Relaxed structures from a DFT study of interstitial H in amorphous In-Ga oxide (In:Ga = 2:1)

They can include metastable forms and reference structures, such as a clean host or a free molecule. Learned potentials proposed many of the starting structures, and made any amorphous part.

A periodic cell (Ga24HIn48O108, charge -1), relaxed in r2SCAN:
181
Lattice="13.2038 0 0 0 13.2038 0 0 0 13.2038" pbc="T T T"
In 2.325 1.497 0.097
In 4.054 5.533 0.093
In 7.201 9.098 0.102
O 0.112 5.643 0.171
O 8.291 7.424 0.2
In 7.56 5.436 0.321
In 5.413 2.448 0.369
O 8.832 0.638 0.474
Ga 4.663 10.873 0.539
O 10.128 5.596 0.62
O 2.872 10.38 0.693
O 5.711 4.401 0.806
Ga 12.207 1.924 0.916
In 10.241 7.636 0.86
In 12.429 10.156 0.942
O 8.321 3.587 1.067
In 10.397 12.557 1.101
O 12.157 8.16 1.231
Ga 1.885 11.876 1.207
Ga 2.86 8.634 1.282
O 3.469 2.708 1.357
O 6.161 0.866 1.505
In 0.059 6.546 1.984
O 2.638 0.15 2.058
O 6.606 6.47 2.063
In 10.037 4.182 2.203
O 3.752 5.353 2.171
O 7.326 9.308 2.262
O 0.632 11.096 2.267
O 5.066 11.175 2.319
O 11.761 0.537 2.438
O 11.097 10.908 2.403
O 11.881 3.021 2.487
O 1.465 8.11 2.456
O 4.123 8.414 2.619
O 8.827 12.337 2.59
In 7.993 1.021 2.659
Ga 2.779 3.732 2.757
Ga 5.578 5.118 2.784
O 9.631 8.159 2.878
In 4.785 13.127 2.867
O 11.688 5.595 2.95
Ga 7.896 7.402 2.99
In 9.101 10.338 2.988
O 1.439 5.253 3.205
O 1.396 2.56 3.322
O 9.425 2.331 3.411
O 8.834 5.65 3.439
In 3.024 6.866 3.566
In 12.45 12.096 3.641
O 6.612 3.91 3.692
In 5.594 9.569 3.674
Ga 2.067 0.927 3.763
Ga 11.088 1.637 3.84
In 13.074 4.014 4.015
O 6.405 0.568 4.094
O 3.898 3.28 4.218
In 0.9 9.287 4.17
O 4.74 5.96 4.434
In 10.641 6.534 4.527
O 3.587 0.234 4.58
O 7.056 8.027 4.58
O 0.851 13.183 4.767
Ga 8.021 4.599 4.879
O 12.374 7.943 4.872
O 12.665 10.52 4.927
O 6.802 10.918 4.877
O 11.254 0.034 5.003
In 5.766 2.427 4.992
O 9.77 10.391 4.97
O 2.482 10.314 5.07
O 12.043 2.53 5.238
O 2.004 7.671 5.221
O 12.22 5.275 5.515
O 4.795 8.627 5.598
Ga 11.294 9.342 5.57
Ga 5.723 7.001 5.68
Ga 6.788 12.657 5.698
In 3.586 4.601 5.824
O 9.615 5.065 5.783
O 8.458 0.248 5.893
O 7.589 3.073 5.899
In 8.001 9.457 5.932
O 9.824 7.955 6.029
O 7.113 5.796 6.143
In 2.491 12.158 6.127
O 1.58 4.677 6.176
In 0.46 6.588 6.178
In 10.024 12.157 6.331
In 12.751 0.756 6.426
Ga 3.173 9.072 6.383
O 6.038 0.985 6.642
In 11.073 3.896 6.786
O 4.744 3.217 6.885
O 4.677 5.99 7.034
Ga 8.232 1.776 7.086
O 11.355 10.144 7.239
H 6.249 11.91 7.183
In 8.857 6.551 7.408
O 8.665 10.94 7.373
O 3.141 0.502 7.46
O 10.042 2.218 7.494
O 3.375 10.652 7.45
O 0.777 12.371 7.462
O 0.745 1.979 7.627
Ga 4.613 1.489 7.654
Ga 1.099 3.783 7.803
In 6.207 4.548 7.795
O 2.636 8 7.847
O 7.639 8.4 7.752
O 11.343 12.951 7.854
O 13.152 7.215 8.05
O 12.633 4.367 8.159
O 10.127 5.079 8.341
In 9.787 9.532 8.513
O 8.251 0.498 8.638
O 7.452 3.052 8.554
In 12.575 11.249 8.587
O 2.51 4.417 8.804
In 3.679 6.33 8.82
In 7.258 11.797 8.816
O 7.49 5.803 8.944
In 1.595 0.507 8.953
Ga 1.224 8.075 9.11
O 10.112 7.609 9.157
Ga 3.904 10.649 9.171
In 10.314 1.087 9.256
In 11.843 5.973 9.289
O 5.719 10.347 9.256
Ga 6.787 8.79 9.403
O 4.864 1.746 9.491
O 0.624 9.756 9.595
O 5.054 4.846 9.739
O 5.267 7.615 9.693
In 8.839 4.377 9.836
O 8.277 10.229 9.913
O 3.075 12.292 9.916
In 7.093 1.673 10.05
O 11.133 10.359 9.969
O 2.415 7.123 10.328
O 0.153 12.414 10.33
O 12.086 1.617 10.449
O 1.81 2.021 10.434
In 3.553 3.37 10.362
O 9.17 2.451 10.595
Ga 6.37 6.116 10.585
O 6.534 12.861 10.609
O 12.967 7.175 10.677
O 3.246 9.861 10.71
O 7.596 7.772 10.814
Ga 9.399 7.351 10.895
O 10.222 12.873 10.856
In 4.495 0.112 10.996
O 12.994 4.45 10.956
O 10.292 5.672 10.972
Ga 0.21 2.674 11.128
In 12.264 9.048 11.134
In 1.618 11.111 11.229
In 9.592 10.904 11.413
Ga 11.98 13.192 11.392
O 7.542 4.885 11.495
In 4.113 8.163 11.484
In 1.248 5.958 11.671
O 2.822 4.574 11.957
O 10.357 8.505 11.997
O 4.013 1.86 12.059
O 6.89 1.827 12.16
O 5.415 6.605 12.176
In 11.562 4.876 12.498
O 0.42 9.906 12.457
In 8.972 2.456 12.665
O 7.988 10.995 12.847
O 1.866 12.673 12.757
In 7.081 12.904 12.833
O 5.238 9.37 12.911
O 10.972 11.05 12.929
O 4.988 12.418 12.865
O 0.503 2.416 13.033
O 2.846 7.386 13.137
O 12.013 0.29 13.183
O 10.96 2.978 13.161

A periodic cell (Ga24HIn48O108, charge -1), relaxed in HSE06:
181
Lattice="13.2038 0 0 0 13.2038 0 0 0 13.2038" pbc="T T T"
In 2.325 1.49 0.105
In 4.051 5.544 0.101
O 0.117 5.677 0.141
O 8.281 7.45 0.222
In 7.211 9.137 0.152
In 7.516 5.472 0.298
In 5.396 2.45 0.371
O 8.814 0.648 0.469
Ga 4.662 10.88 0.543
O 10.196 5.622 0.619
O 2.877 10.382 0.718
O 5.7 4.399 0.806
In 10.246 7.648 0.841
Ga 12.182 1.918 0.892
In 12.411 10.167 0.936
O 8.344 3.662 1.024
In 10.378 12.561 1.101
O 12.153 8.178 1.245
Ga 1.88 11.881 1.191
O 3.45 2.717 1.35
Ga 2.865 8.64 1.312
O 6.139 0.881 1.517
In 0.053 6.547 1.962
O 2.636 0.15 2.05
O 6.621 6.464 2.08
In 10.034 4.208 2.185
O 3.76 5.355 2.177
O 0.601 11.135 2.221
O 7.328 9.331 2.291
O 5.063 11.175 2.327
O 11.748 0.535 2.426
O 11.09 10.927 2.401
O 11.858 3.023 2.46
O 1.46 8.1 2.474
O 8.799 12.307 2.559
In 7.978 0.981 2.658
O 4.111 8.42 2.66
Ga 2.781 3.724 2.768
Ga 5.578 5.122 2.793
O 9.626 8.168 2.85
In 4.783 13.118 2.88
O 11.708 5.598 2.959
Ga 7.909 7.4 3.002
In 9.128 10.327 2.99
O 1.436 5.226 3.181
O 1.405 2.548 3.348
O 9.411 2.301 3.356
O 8.859 5.652 3.456
In 3.015 6.85 3.568
In 12.446 12.088 3.632
O 6.615 3.932 3.713
In 5.599 9.57 3.685
Ga 2.053 0.9 3.76
Ga 11.068 1.625 3.821
In 13.06 3.994 3.979
O 6.4 0.568 4.094
O 3.918 3.281 4.221
In 0.884 9.227 4.221
O 4.728 5.96 4.443
In 10.662 6.508 4.546
O 3.56 0.183 4.569
O 7.057 8.031 4.587
O 0.833 13.168 4.766
Ga 8.027 4.604 4.893
O 12.365 7.913 4.922
O 12.63 10.476 4.87
O 6.754 10.919 4.933
O 11.247 0.017 4.994
In 5.79 2.434 4.994
O 9.745 10.379 4.979
O 2.425 10.286 5.134
O 12.021 2.515 5.214
O 1.996 7.625 5.223
O 12.243 5.233 5.503
O 4.797 8.622 5.606
Ga 11.275 9.324 5.579
Ga 5.72 6.995 5.683
Ga 6.782 12.665 5.714
In 3.604 4.593 5.827
O 9.626 5.06 5.792
O 8.452 0.242 5.92
O 7.615 3.053 5.884
In 7.986 9.466 5.944
O 9.82 7.939 6.017
O 7.113 5.792 6.15
In 2.489 12.147 6.146
O 1.616 4.674 6.202
In 0.466 6.543 6.185
In 10.022 12.154 6.33
In 12.745 0.753 6.411
Ga 3.192 9.079 6.412
O 6.004 0.976 6.621
In 11.081 3.893 6.789
O 4.764 3.221 6.885
O 4.68 5.985 7.044
Ga 8.249 1.784 7.098
O 11.359 10.147 7.237
H 6.253 11.934 7.241
In 8.857 6.556 7.407
O 8.675 10.938 7.377
O 3.132 0.514 7.456
O 10.05 2.232 7.515
O 3.413 10.664 7.463
O 0.775 12.372 7.464
O 0.727 1.977 7.621
Ga 4.607 1.496 7.654
Ga 1.104 3.776 7.81
In 6.201 4.555 7.813
O 7.642 8.404 7.75
O 11.342 12.954 7.839
O 2.654 8.006 7.86
O 13.178 7.198 8.041
O 12.639 4.378 8.149
O 10.131 5.088 8.338
In 9.798 9.545 8.516
O 7.445 3.053 8.551
In 12.575 11.252 8.585
O 8.255 0.51 8.651
O 2.507 4.418 8.822
In 3.687 6.334 8.829
In 7.269 11.804 8.826
In 1.597 0.512 8.94
O 7.499 5.795 8.934
O 10.122 7.62 9.134
Ga 1.231 8.071 9.108
Ga 3.926 10.655 9.189
In 10.312 1.087 9.257
In 11.845 5.983 9.267
O 5.737 10.345 9.282
Ga 6.796 8.789 9.403
O 4.858 1.758 9.49
O 0.624 9.753 9.584
O 5.054 4.854 9.738
O 5.271 7.618 9.711
In 8.845 4.382 9.83
O 8.299 10.243 9.909
O 3.09 12.297 9.921
O 11.145 10.354 9.971
In 7.093 1.684 10.052
O 2.423 7.123 10.332
O 0.161 12.418 10.319
O 12.086 1.618 10.438
O 1.808 2.026 10.409
In 3.55 3.377 10.362
O 9.155 2.461 10.6
Ga 6.376 6.127 10.581
O 6.527 12.886 10.603
O 12.978 7.173 10.651
O 3.248 9.864 10.719
O 7.619 7.761 10.786
O 10.241 12.862 10.834
Ga 9.417 7.347 10.868
In 4.494 0.125 10.999
O 13.008 4.438 10.96
O 10.308 5.67 10.951
Ga 0.214 2.663 11.123
In 12.273 9.037 11.118
In 1.617 11.114 11.214
In 9.597 10.913 11.406
Ga 11.987 13.2 11.375
O 7.554 4.911 11.484
In 4.126 8.171 11.501
In 1.251 5.94 11.64
O 2.839 4.591 11.953
O 10.383 8.476 11.981
O 4.002 1.858 12.063
O 6.878 1.838 12.162
O 5.419 6.599 12.181
O 0.38 9.951 12.435
In 11.572 4.879 12.48
In 8.96 2.471 12.669
O 1.883 12.673 12.744
O 7.968 11.009 12.814
In 7.075 12.915 12.817
O 5.255 9.376 12.93
O 5.001 12.412 12.855
O 0.499 2.379 13.022
O 10.902 11.021 12.969
O 10.96 2.981 13.124
O 11.981 0.28 13.167
O 2.882 7.408 13.159

A periodic cell (Ga24HIn48O108, charge -1), relaxed in r2SCAN:
181
Lattice="13.2038 0 0 0 13.2038 0 0 0 13.2038" pbc="T T T"
O 12.099 0.302 0.032
O 11.015 3.002 0.144
In 4.051 5.54 0.081
O 8.301 7.442 0.083
In 2.302 1.505 0.154
O 0.103 5.708 0.23
In 7.171 9.102 0.154
In 7.613 5.421 0.317
In 5.503 2.396 0.436
O 8.899 0.615 0.498
O 10.086 5.599 0.601
Ga 4.627 10.89 0.622
O 2.847 10.388 0.696
O 5.677 4.391 0.827
In 10.22 7.649 0.827
In 12.524 10.157 0.924
Ga 12.36 1.874 1.026
O 8.333 3.562 1.08
In 10.44 12.529 1.078
O 12.12 8.184 1.207
Ga 2.833 8.65 1.276
Ga 1.896 12.032 1.264
O 6.303 0.831 1.591
O 3.7 2.215 1.681
H 3.391 12.633 1.716
O 1.275 0.572 1.869
O 6.644 6.48 1.981
In 13.197 6.624 2.064
In 10.108 4.153 2.179
O 3.612 5.17 2.169
O 7.342 9.266 2.29
O 0.671 11.074 2.307
O 1.436 8.202 2.421
O 11.11 10.884 2.352
O 5.236 11.123 2.361
O 11.597 0.527 2.475
O 12.007 2.971 2.597
O 4.104 8.347 2.601
O 8.813 12.309 2.622
In 8.093 1.022 2.681
Ga 5.592 5.176 2.759
In 4.811 13.116 2.848
Ga 3.071 3.514 2.86
O 9.641 8.147 2.858
In 9.132 10.307 2.95
O 11.61 5.551 2.956
Ga 7.899 7.392 3.002
O 9.431 2.395 3.468
O 1.513 2.812 3.499
O 1.196 5.681 3.53
O 8.81 5.677 3.457
Ga 1.792 0.987 3.607
O 6.66 3.937 3.646
In 2.974 6.838 3.618
In 12.415 12.13 3.623
In 5.554 9.509 3.699
Ga 11.101 1.681 3.893
In 13.109 4.093 4.114
In 0.937 9.418 4.089
O 3.354 0.25 4.3
O 6.303 0.589 4.26
O 4.796 6.029 4.269
O 3.986 3.337 4.45
In 10.606 6.542 4.525
O 7.044 8.01 4.583
O 0.732 0.06 4.798
O 12.338 7.984 4.8
In 5.825 2.509 4.929
Ga 8.031 4.598 4.87
O 12.66 10.564 4.937
O 11.195 0.052 5.038
O 2.557 10.404 4.976
O 9.726 10.393 4.959
O 6.698 10.896 5.018
O 12.037 2.57 5.305
O 2.009 7.838 5.253
Ga 11.287 9.366 5.535
O 12.147 5.348 5.581
Ga 5.674 6.911 5.625
O 4.797 8.573 5.635
Ga 6.844 12.615 5.661
O 9.579 5.038 5.807
O 8.434 0.315 5.94
O 7.59 3.019 5.941
In 7.987 9.428 5.919
In 0.472 6.644 6.048
O 9.804 7.952 6.018
In 2.426 12.225 6.033
O 1.424 4.571 6.149
O 7.09 5.767 6.148
In 3.423 4.174 6.275
Ga 3.16 9.115 6.344
In 10.001 12.148 6.362
In 12.677 0.761 6.47
In 11.083 3.942 6.82
O 4.982 2.826 6.921
O 4.63 5.775 6.957
Ga 8.383 1.819 7.17
O 11.246 10.216 7.199
O 3.077 0.586 7.346
O 8.495 11.027 7.335
O 5.973 13.054 7.276
In 8.852 6.555 7.411
O 3.307 10.699 7.397
O 0.758 12.37 7.455
O 10.147 2.235 7.561
O 0.639 1.95 7.707
Ga 4.727 1.141 7.762
Ga 0.987 3.745 7.834
In 6.252 4.474 7.79
O 7.717 8.428 7.779
O 2.72 8.033 7.864
O 11.313 12.938 7.899
O 0.021 7.177 7.994
O 12.578 4.347 8.288
O 10.119 5.123 8.36
O 2.666 4.232 8.51
In 9.717 9.57 8.5
O 7.512 3.025 8.588
In 12.576 11.241 8.575
O 8.344 0.538 8.708
In 3.756 6.381 8.77
In 7.232 11.911 8.849
In 1.604 0.497 8.944
O 7.484 5.779 8.93
Ga 1.258 8.059 9.082
O 5.739 10.405 9.066
Ga 3.91 10.691 9.092
O 10.144 7.655 9.168
In 10.389 1.096 9.343
In 11.842 6.051 9.284
Ga 6.798 8.855 9.384
O 4.9 1.673 9.556
O 0.636 9.744 9.553
O 5.053 4.848 9.699
O 5.293 7.656 9.659
In 8.873 4.415 9.883
O 8.261 10.287 9.921
O 11.127 10.368 9.926
O 3.141 12.336 9.87
In 7.137 1.677 10.122
In 3.58 3.354 10.338
O 2.443 7.063 10.294
O 0.183 12.392 10.346
O 1.836 2.062 10.393
O 12.127 1.601 10.535
O 9.228 2.494 10.648
Ga 6.391 6.152 10.565
O 3.288 9.874 10.636
O 13.008 7.209 10.654
O 6.555 12.868 10.668
O 7.605 7.784 10.751
Ga 9.409 7.394 10.907
O 10.249 12.884 10.932
O 13.025 4.48 11
O 10.318 5.715 11
In 4.482 0.102 11.118
In 12.29 9.083 11.102
Ga 0.248 2.7 11.152
In 1.676 11.111 11.239
In 9.639 10.88 11.428
O 7.525 4.901 11.49
In 4.113 8.186 11.476
Ga 12.029 13.143 11.46
In 1.255 6.007 11.732
O 2.828 4.568 11.934
O 10.369 8.578 11.976
O 4.024 1.908 12.146
O 5.394 6.615 12.137
O 6.958 1.81 12.218
O 0.489 9.856 12.425
In 11.594 4.873 12.537
In 9.071 2.429 12.712
O 2.055 12.667 12.693
O 11.144 11.109 12.841
O 5.23 9.416 12.903
O 8.096 10.96 12.917
O 5.093 12.401 12.921
In 7.159 12.859 12.875
O 0.545 2.509 13.03
O 2.849 7.373 13.125

A periodic cell (Ga24HIn48O108, charge -1), relaxed in HSE06:
181
Lattice="13.2038 0 0 0 13.2038 0 0 0 13.2038" pbc="T T T"
O 12.063 0.301 0.014
O 11.011 3.009 0.08
In 4.056 5.539 0.077
O 8.289 7.467 0.121
In 2.297 1.468 0.181
O 0.102 5.734 0.191
In 7.182 9.137 0.19
In 7.584 5.449 0.302
In 5.469 2.393 0.436
O 8.883 0.625 0.491
O 10.136 5.623 0.592
Ga 4.631 10.899 0.632
O 2.861 10.377 0.736
O 5.679 4.386 0.808
In 10.226 7.657 0.817
In 12.498 10.16 0.932
Ga 12.318 1.89 0.984
O 8.359 3.627 1.05
In 10.427 12.539 1.092
O 12.117 8.192 1.233
Ga 2.849 8.639 1.307
Ga 1.898 12.003 1.273
O 6.28 0.852 1.611
O 3.666 2.256 1.663
H 3.439 12.661 1.664
O 1.316 0.528 1.893
O 6.651 6.474 1.999
In 13.202 6.611 2.034
In 10.1 4.187 2.169
O 3.643 5.167 2.17
O 7.354 9.286 2.313
O 0.657 11.055 2.299
O 1.439 8.182 2.44
O 11.109 10.904 2.373
O 5.23 11.111 2.38
O 11.616 0.524 2.469
O 11.971 2.983 2.556
O 4.1 8.341 2.643
O 8.799 12.294 2.601
In 8.077 0.993 2.675
Ga 5.585 5.183 2.768
O 9.639 8.154 2.843
Ga 3.049 3.527 2.872
In 4.813 13.093 2.867
O 11.62 5.561 2.958
Ga 7.909 7.398 3.006
In 9.153 10.305 2.965
O 9.421 2.364 3.418
O 1.221 5.614 3.438
O 1.505 2.788 3.516
O 8.827 5.681 3.471
Ga 1.8 0.967 3.626
In 2.961 6.818 3.622
In 12.426 12.123 3.624
O 6.654 3.959 3.662
In 5.566 9.501 3.71
Ga 11.088 1.673 3.87
In 13.094 4.083 4.075
In 0.916 9.377 4.111
O 3.349 0.203 4.306
O 6.291 0.594 4.276
O 4.779 6.023 4.285
O 3.981 3.329 4.455
In 10.621 6.534 4.536
O 7.045 8.015 4.588
O 0.732 0.042 4.81
O 12.331 7.966 4.847
In 5.832 2.523 4.926
Ga 8.031 4.612 4.884
O 12.638 10.536 4.91
O 11.196 0.042 5.031
O 2.499 10.373 5.031
O 9.713 10.388 4.974
O 6.687 10.896 5.045
O 12.018 2.564 5.276
O 1.993 7.792 5.252
O 12.168 5.322 5.561
Ga 5.67 6.909 5.626
O 4.794 8.569 5.641
Ga 11.275 9.36 5.552
Ga 6.839 12.62 5.676
O 9.588 5.047 5.813
O 7.601 3.016 5.929
In 7.981 9.436 5.931
O 8.432 0.31 5.958
O 9.799 7.946 6.013
In 0.466 6.622 6.076
In 2.42 12.201 6.058
O 1.455 4.592 6.156
O 7.089 5.771 6.156
In 3.442 4.188 6.274
Ga 3.159 9.1 6.359
In 10.001 12.152 6.362
In 12.677 0.76 6.455
In 11.086 3.943 6.813
O 4.988 2.829 6.914
O 4.638 5.775 6.976
Ga 8.383 1.826 7.172
O 11.246 10.223 7.208
O 8.505 11.034 7.344
O 5.979 13.064 7.29
O 3.091 0.561 7.355
In 8.855 6.562 7.412
O 3.325 10.684 7.417
O 0.755 12.369 7.469
O 10.14 2.253 7.574
O 0.647 1.947 7.677
Ga 4.73 1.15 7.765
Ga 0.997 3.741 7.818
In 6.247 4.483 7.805
O 7.725 8.439 7.78
O 2.711 8.013 7.863
O 11.314 12.948 7.885
O 0.019 7.177 7.998
O 12.589 4.36 8.259
O 10.123 5.128 8.355
O 2.67 4.223 8.507
In 9.724 9.582 8.506
O 7.499 3.027 8.585
In 12.572 11.249 8.585
O 8.343 0.549 8.717
In 3.769 6.394 8.783
In 1.612 0.501 8.929
O 7.493 5.776 8.922
In 7.243 11.919 8.855
O 10.151 7.663 9.145
Ga 1.256 8.056 9.085
O 5.754 10.418 9.093
Ga 3.922 10.696 9.112
In 10.381 1.099 9.336
In 11.844 6.051 9.265
Ga 6.81 8.863 9.388
O 4.895 1.69 9.557
O 0.631 9.74 9.551
O 5.052 4.859 9.697
O 5.299 7.671 9.674
In 8.877 4.418 9.874
O 8.28 10.3 9.918
O 11.136 10.36 9.936
O 3.15 12.338 9.886
In 7.135 1.69 10.123
In 3.572 3.358 10.325
O 2.449 7.067 10.296
O 0.189 12.4 10.342
O 1.832 2.067 10.362
O 12.126 1.613 10.513
Ga 6.399 6.166 10.562
O 13.015 7.201 10.635
O 9.206 2.502 10.652
O 7.627 7.781 10.734
O 3.286 9.877 10.653
O 6.554 12.892 10.657
Ga 9.427 7.391 10.879
O 10.274 12.872 10.905
O 13.039 4.468 10.997
O 10.33 5.712 10.974
In 4.488 0.111 11.116
Ga 0.257 2.692 11.145
In 12.296 9.067 11.092
In 1.669 11.114 11.237
In 9.644 10.89 11.426
Ga 12.036 13.171 11.438
O 7.544 4.931 11.482
In 4.125 8.197 11.498
In 1.26 5.988 11.702
O 2.845 4.581 11.917
O 10.389 8.546 11.966
O 5.392 6.612 12.131
O 6.938 1.819 12.222
O 4.001 1.886 12.152
O 0.44 9.901 12.416
In 11.598 4.883 12.512
In 9.051 2.445 12.716
O 2.042 12.641 12.708
O 5.243 9.416 12.931
O 8.069 10.975 12.877
O 11.06 11.078 12.906
O 5.11 12.388 12.903
In 7.154 12.872 12.855
O 0.548 2.468 13.019
O 2.881 7.381 13.144

A periodic cell (Ga24HIn48O108, charge -1), relaxed in r2SCAN:
181
Lattice="13.2038 0 0 0 13.2038 0 0 0 13.2038" pbc="T T T"
O 12.04 0.373 0.087
In 2.353 1.494 0.121
In 4.073 5.569 0.094
O 0.087 5.723 0.107
In 7.633 5.466 0.249
In 7.181 9.092 0.198
In 5.444 2.491 0.404
O 8.838 0.673 0.518
O 10.098 5.637 0.601
Ga 4.67 10.881 0.618
O 5.764 4.46 0.78
In 10.22 7.681 0.836
O 2.89 10.355 0.768
Ga 12.219 2.022 0.912
In 12.429 10.178 0.899
O 8.355 3.608 1.072
In 10.409 12.627 1.136
O 12.13 8.194 1.205
Ga 1.893 11.854 1.218
O 3.513 2.691 1.386
Ga 2.88 8.576 1.351
O 6.152 0.915 1.603
In 0.079 6.596 1.944
O 6.752 6.567 1.923
O 2.601 0.146 2.071
In 10.02 4.262 2.235
O 3.806 5.374 2.181
O 7.233 9.391 2.307
O 11.041 10.936 2.318
O 0.602 11.11 2.28
O 1.428 8.142 2.439
O 5.033 11.229 2.402
O 11.713 0.55 2.539
O 11.82 3.034 2.468
In 7.976 1.114 2.685
Ga 2.801 3.789 2.718
Ga 5.685 5.264 2.728
O 4.074 8.373 2.731
O 8.813 12.429 2.69
O 9.574 8.291 2.759
O 11.708 5.612 2.94
In 4.739 13.186 2.938
In 9.043 10.401 2.957
O 1.433 5.25 3.09
Ga 7.919 7.451 3.055
O 1.394 2.587 3.284
O 9.393 2.391 3.474
O 8.863 5.785 3.476
O 6.734 3.975 3.6
Ga 1.977 0.922 3.733
In 12.359 12.104 3.672
In 3.067 6.725 3.803
In 5.492 9.581 3.751
Ga 11.039 1.655 3.902
In 13.057 4.018 3.898
In 1.024 9.516 4.017
O 6.31 0.721 4.248
O 3.833 3.29 4.223
O 5.024 6.105 4.275
O 3.517 0.352 4.611
In 10.735 6.47 4.604
O 7.072 8.104 4.606
O 0.785 13.193 4.777
In 5.719 2.671 4.872
Ga 8.121 4.577 4.867
O 12.303 7.913 4.899
O 12.648 10.491 4.889
O 9.713 10.395 4.962
O 2.638 10.506 4.954
O 6.686 10.998 4.989
O 11.183 0.032 5.073
O 12.104 2.5 5.229
O 1.967 8.016 5.155
O 9.88 4.707 5.466
O 12.562 5.231 5.534
Ga 11.262 9.323 5.552
Ga 6.807 12.724 5.642
O 2.494 5.553 5.728
Ga 5.786 6.961 5.695
O 4.818 8.623 5.662
In 7.956 9.511 5.92
O 8.421 0.365 5.955
O 7.506 3.076 5.959
In 2.746 3.344 6.019
O 9.792 7.899 6.013
O 7.3 5.804 6.124
In 0.599 6.76 6.148
In 2.459 12.223 6.138
H 3.309 5.826 6.228
Ga 3.162 9.131 6.325
In 9.961 12.168 6.38
In 12.689 0.721 6.481
O 4.819 2.842 6.823
In 11.241 3.885 6.782
O 4.804 5.958 7.024
Ga 8.37 1.883 7.163
O 11.213 10.212 7.196
O 5.907 13.069 7.26
O 8.472 11.058 7.351
O 2.98 0.637 7.455
In 8.801 6.671 7.483
O 3.24 10.655 7.462
O 0.729 12.341 7.465
O 10.147 2.272 7.575
Ga 4.683 1.186 7.725
In 6.177 4.484 7.705
O 2.615 7.95 7.769
O 7.643 8.499 7.76
O 11.277 12.92 7.913
O 0.322 1.867 8.014
Ga 1.053 3.577 8.021
O 13.116 7.344 7.985
O 12.713 4.499 8.155
O 10.122 5.156 8.204
In 9.683 9.618 8.529
O 7.462 3.063 8.553
In 12.535 11.226 8.582
O 8.31 0.578 8.696
In 3.713 6.331 8.76
In 7.213 11.954 8.846
O 2.452 4.428 8.889
O 7.449 5.783 8.896
In 1.506 0.443 9.055
Ga 1.246 8.077 9.078
O 5.71 10.46 9.087
Ga 3.883 10.688 9.141
In 11.791 6.117 9.194
O 10.066 7.687 9.175
In 10.385 1.102 9.348
Ga 6.726 8.879 9.374
O 4.902 1.687 9.522
O 5.228 7.69 9.65
O 0.637 9.757 9.581
O 5.05 4.83 9.698
In 8.864 4.433 9.783
O 8.229 10.329 9.935
O 11.114 10.369 9.944
O 3.093 12.323 9.916
In 7.117 1.725 10.104
O 2.427 7.124 10.296
In 3.573 3.361 10.383
O 0.122 12.358 10.389
O 1.815 2.015 10.48
Ga 6.367 6.143 10.522
O 12.075 1.527 10.622
O 9.195 2.528 10.6
O 12.967 7.169 10.627
O 7.558 7.802 10.687
O 3.285 9.892 10.696
O 6.563 12.89 10.685
O 10.283 5.751 10.923
O 10.148 12.894 10.935
O 12.997 4.398 10.955
Ga 9.345 7.429 10.961
In 4.509 0.102 11.058
In 12.294 9.058 11.092
Ga 0.197 2.629 11.204
In 1.633 11.089 11.24
O 7.556 4.915 11.439
In 9.599 10.89 11.449
In 4.105 8.174 11.483
Ga 11.925 13.051 11.534
In 1.252 5.902 11.593
O 2.847 4.57 11.98
O 10.38 8.633 11.976
O 4.047 1.866 12.089
O 5.415 6.62 12.115
O 6.926 1.849 12.211
In 11.55 4.944 12.444
O 0.46 9.858 12.452
In 9.019 2.477 12.672
O 11.174 11.261 12.783
O 1.904 12.653 12.765
O 5.248 9.407 12.927
O 5.033 12.422 12.931
In 7.123 12.9 12.867
O 8.078 10.991 12.966
O 0.557 2.461 13.096
O 10.993 3.044 13.116
O 2.89 7.405 13.142
O 8.355 7.476 13.116
